Relaxed structures: Fm-3m Ir2P(111) on P63/mmc Mo2GaC(0001)

4 cells of Ir2P(111) on 7 of Mo2GaC(0001), with [01-1] along [5-4-10]; the film is strained by +3.0% and +3.0% in the plane and −3.7% along its normal. The learned potential PET-MAD placed the film on the substrate, for up to three pairs of terminations. DFT then relaxed up to 6 Å on each side of the interface, with the rest of the substrate held and the rest of the film rigid, and the same atoms of each slab alone.

The interface (14 C, 14 Ga, 32 Ir, 28 Mo and 16 P atoms), relaxed in r2SCAN+rVV10:
104
Lattice="-1.5231 7.9141 0 -6.0923 -5.276 0 0 0 38.4" pbc="T T F"
Ga -6.09 -3.514 7.411
Ga -4.566 -0.876 7.411
Ga -1.52 -0.876 7.411
Ga -6.09 1.762 7.411
Ga -3.043 1.762 7.411
Ga -4.566 4.4 7.411
Ga -1.52 4.4 7.411
Mo -6.09 -1.753 9.498
Mo -3.044 -1.752 9.498
Mo -4.567 0.886 9.498
Mo -1.521 0.886 9.498
Mo -6.09 3.524 9.498
Mo -3.044 3.524 9.498
Mo -1.521 6.162 9.498
C -6.092 -5.271 10.661
C -4.569 -2.633 10.661
C -6.093 0.005 10.661
C -3.046 0.005 10.661
C -4.569 2.643 10.661
C -1.523 2.643 10.661
C -3.046 5.281 10.661
Mo -6.09 -3.513 11.844
Mo -4.567 -0.875 11.844
Mo -1.521 -0.875 11.844
Mo -6.09 1.764 11.844
Mo -3.044 1.764 11.844
Mo -4.567 4.402 11.844
Mo -1.521 4.402 11.844
Ga -6.092 -1.759 13.94
Ga -3.046 -1.759 13.94
Ga -4.569 0.879 13.94
Ga -1.523 0.879 13.94
Ga -6.092 3.517 13.94
Ga -3.046 3.517 13.94
Ga -1.523 6.155 13.94
Mo -6.127 -3.529 15.993
Mo -4.56 -0.815 16.014
Mo -4.537 4.396 15.981
Mo -1.509 -0.827 16.07
Mo -6.07 1.747 16.074
Mo -3.042 1.765 16.073
Mo -1.554 4.405 16.062
C -4.569 -2.617 17.044
C -6.133 0.01 17.249
C -7.598 2.608 17.247
C -1.555 2.65 17.247
C -3.026 5.316 17.231
C -3.02 0.034 17.275
C -4.558 2.618 17.251
Mo -6.053 -1.78 18.262
Mo -3.069 -1.785 18.269
Mo -6.099 3.578 18.256
Mo -4.559 0.837 18.424
Mo -1.473 0.93 18.42
Mo -3.112 3.536 18.406
Mo -1.52 6.151 18.543
Ir -5.99 -0.846 20.523
Ir -3.028 1.747 20.546
Ir -6.912 3.082 20.509
Ir -3.792 5.607 20.528
P -3.76 -0.468 21.11
P -0.748 2.175 21.118
P -4.577 3.478 21.091
P -1.511 6.132 21.12
Ir -4.566 -2.661 21.944
Ir -1.56 -0.067 21.939
Ir -5.332 1.373 21.932
Ir -2.178 3.921 21.928
Ir -4.499 3.54 23.44
Ir -3.841 -0.438 23.456
Ir -0.741 2.141 23.467
Ir -1.51 6.151 23.459
P -4.553 -2.654 24.249
P -5.321 1.315 24.249
P -2.255 3.947 24.246
P -1.516 -0.02 24.253
Ir -6.089 -0.906 24.991
Ir -3.035 1.751 24.988
Ir -6.809 3.065 24.986
Ir -3.803 5.723 24.989
Ir -4.553 -2.645 26.567
Ir -1.507 -0.007 26.567
Ir -5.315 1.312 26.567
Ir -2.269 3.95 26.567
P -6.078 -0.886 27.311
P -3.032 1.752 27.311
P -6.84 3.071 27.311
P -3.794 5.709 27.311
Ir -3.789 -0.446 28.084
Ir -0.743 2.192 28.084
Ir -4.551 3.511 28.084
Ir -1.505 6.149 28.084
Ir -6.072 -0.885 29.6
Ir -3.026 1.753 29.6
Ir -6.834 3.072 29.6
Ir -3.787 5.71 29.6
P -3.789 -0.446 30.457
P -0.743 2.192 30.457
P -4.551 3.511 30.457
P -1.505 6.149 30.457
Ir -4.549 -2.643 31.025
Ir -1.503 -0.005 31.025
Ir -5.311 1.314 31.025
Ir -2.265 3.952 31.025

The strained slab of Fm-3m Ir2P(111) alone (32 Ir and 16 P atoms), relaxed in r2SCAN+rVV10:
48
Lattice="-1.5231 7.9141 0 -6.0923 -5.276 0 0 0 24" pbc="T T F"
Ir -6.095 -0.915 6.74
Ir -3.049 1.723 6.74
Ir -6.857 3.042 6.74
Ir -3.811 5.68 6.74
P -3.81 -0.474 7.357
P -0.764 2.164 7.357
P -4.572 3.483 7.357
P -1.526 6.121 7.357
Ir -4.567 -2.658 8.161
Ir -1.521 -0.02 8.162
Ir -5.329 1.299 8.162
Ir -2.282 3.937 8.162
Ir -3.806 -0.46 9.686
Ir -0.76 2.178 9.686
Ir -4.567 3.497 9.686
Ir -1.521 6.135 9.686
P -4.569 -2.665 10.466
P -1.523 -0.027 10.466
P -5.331 1.292 10.466
P -2.285 3.93 10.466
Ir -6.088 -0.893 11.207
Ir -3.042 1.745 11.207
Ir -6.85 3.064 11.207
Ir -3.804 5.702 11.207
Ir -4.563 -2.645 12.785
Ir -1.517 -0.007 12.785
Ir -5.324 1.312 12.785
Ir -2.278 3.95 12.785
P -6.088 -0.886 13.529
P -3.042 1.752 13.529
P -6.849 3.071 13.529
P -3.803 5.709 13.529
Ir -3.799 -0.447 14.302
Ir -0.753 2.192 14.302
Ir -4.561 3.51 14.302
Ir -1.514 6.149 14.302
Ir -6.082 -0.885 15.817
Ir -3.036 1.753 15.817
Ir -6.843 3.072 15.817
Ir -3.797 5.71 15.817
P -3.799 -0.446 16.675
P -0.753 2.192 16.675
P -4.56 3.511 16.675
P -1.514 6.149 16.675
Ir -4.559 -2.643 17.243
Ir -1.513 -0.005 17.243
Ir -5.321 1.314 17.243
Ir -2.274 3.952 17.243
